Relaxed surfaces of NaRuSc6I12 (P1)

Miller indices refer to the conventional cell with roughly a = 9.3 Å, b = 9.3 Å, c = 9.3 Å, alpha = 106.8°, beta = 106.8°, gamma = 106.8°. A slab's termination, or an adsorbate's site, needn't be the most stable one. Unless it was free, the lattice is the bulk crystal's, which may come from another functional.

A (010) slab (12 I, 1 Na, 1 Ru and 6 Sc atoms, net moment 3 μB), relaxed in r2SCAN+rVV10 with the first 11 atoms held:
20
Lattice="9.2932 0 0 2.7901 8.9082 0 0 0 22.1622" pbc="T T F"
I 2.798 5.934 6.16
I 5.52 8.892 6.692
I 5.622 3.23 7.247
Sc 5.362 6.096 7.466
Na 5.63 0.214 7.554
I 8.377 6.071 7.942
I 8.436 0.211 8.682
Sc 2.229 6.215 9.015
I 1.922 3.217 9.185
Sc 4.645 8.861 9.595
Ru 4.651 6.316 9.818
Sc 4.654 3.761 10.119
I 4.621 0.474 10.48
Sc 7.082 6.328 10.698
I 7.377 3.495 11.001
I 10.169 6.461 11.614
Sc 3.877 6.554 12.185
I 0.893 0.513 12.285
I 3.672 3.77 12.861
I 6.457 6.713 13.477

A (010) slab with CO added as an adsorbate (1 C, 12 I, 1 Na, 1 O, 1 Ru and 6 Sc atoms, net moment 3 μB), relaxed in r2SCAN+rVV10 with the first 11 atoms held:
22
Lattice="9.2932 0 0 2.7901 8.9082 0 0 0 22.1622" pbc="T T F"
I 2.798 5.934 6.16
I 5.52 8.892 6.692
I 5.622 3.23 7.247
Sc 5.362 6.096 7.466
Na 5.63 0.214 7.554
I 8.377 6.071 7.942
I 8.436 0.211 8.682
Sc 2.229 6.215 9.015
I 1.922 3.217 9.185
Sc 4.645 8.861 9.595
Ru 4.651 6.316 9.818
Sc 4.655 3.766 10.113
I 4.622 0.468 10.481
Sc 7.072 6.331 10.692
I 7.378 3.497 11.002
I 10.163 6.458 11.609
Sc 3.86 6.555 12.233
I 0.902 0.54 12.274
I 3.685 3.735 12.855
I 6.481 6.712 13.485
C 3.045 6.799 14.478
O 2.681 6.917 15.537

A (010) slab with CO added as an adsorbate (1 C, 12 I, 1 Na, 1 O, 1 Ru and 6 Sc atoms, net moment 3 μB), relaxed in r2SCAN+rVV10 with the first 10 atoms held:
22
Lattice="9.2932 0 0 2.7901 8.9082 0 0 0 22.1622" pbc="T T F"
I 6.453 6.678 6.19
I 3.67 3.755 6.831
I 0.879 0.497 7.375
Sc 3.871 6.538 7.473
I 10.164 6.446 8.053
I 7.364 3.465 8.679
Sc 7.07 6.311 8.978
I 4.599 0.458 9.129
Sc 4.658 3.782 9.589
Ru 4.651 6.316 9.844
Sc 4.64 8.872 10.042
I 1.914 3.216 10.504
Sc 2.238 6.199 10.656
I 8.448 0.19 11.08
I 8.384 6.056 11.706
Na 5.611 0.187 12.08
Sc 5.378 6.09 12.255
I 5.613 3.194 12.381
I 2.718 0.02 12.947
I 2.771 5.91 13.517
C 6.108 5.862 14.524
O 6.428 5.755 15.599

A (010) slab with CO added as an adsorbate (1 C, 12 I, 1 Na, 1 O, 1 Ru and 6 Sc atoms, net moment 3 μB), relaxed in r2SCAN+rVV10 with the first 10 atoms held:
22
Lattice="9.2932 0 0 2.7901 8.9082 0 0 0 22.1622" pbc="T T F"
I 6.453 6.678 6.19
I 3.67 3.755 6.831
I 0.879 0.497 7.375
Sc 3.871 6.538 7.473
I 10.164 6.446 8.053
I 7.364 3.465 8.679
Sc 7.07 6.311 8.978
I 4.599 0.458 9.129
Sc 4.658 3.782 9.589
Ru 4.651 6.316 9.844
Sc 4.645 8.881 10.042
I 1.917 3.214 10.511
Sc 2.226 6.204 10.657
I 8.446 0.199 11.046
I 8.376 6.064 11.713
Na 5.62 0.198 12.15
Sc 5.365 6.101 12.194
I 5.625 3.236 12.413
I 5.504 8.891 12.967
I 2.8 5.917 13.513
C 6.984 0.179 14.4
O 7.672 0.307 15.28

A (010) slab with CO added as an adsorbate (1 C, 12 I, 1 Na, 1 O, 1 Ru and 6 Sc atoms, net moment 3 μB), relaxed in r2SCAN+rVV10 with the first 11 atoms held:
22
Lattice="9.2932 0 0 2.7901 8.9082 0 0 0 22.1622" pbc="T T F"
I 2.798 5.934 6.16
I 5.52 8.892 6.692
I 5.622 3.23 7.247
Sc 5.362 6.096 7.466
Na 5.63 0.214 7.554
I 8.377 6.071 7.942
I 8.436 0.211 8.682
Sc 2.229 6.215 9.015
I 1.922 3.217 9.185
Sc 4.645 8.861 9.595
Ru 4.651 6.316 9.818
Sc 4.658 3.764 10.106
I 4.625 0.467 10.476
Sc 7.077 6.328 10.685
I 7.383 3.495 10.993
I 10.168 6.456 11.605
Sc 3.869 6.555 12.223
I 0.908 0.534 12.267
I 3.692 3.739 12.844
I 6.483 6.71 13.473
O 2.985 6.802 14.568
C 2.586 6.914 15.621
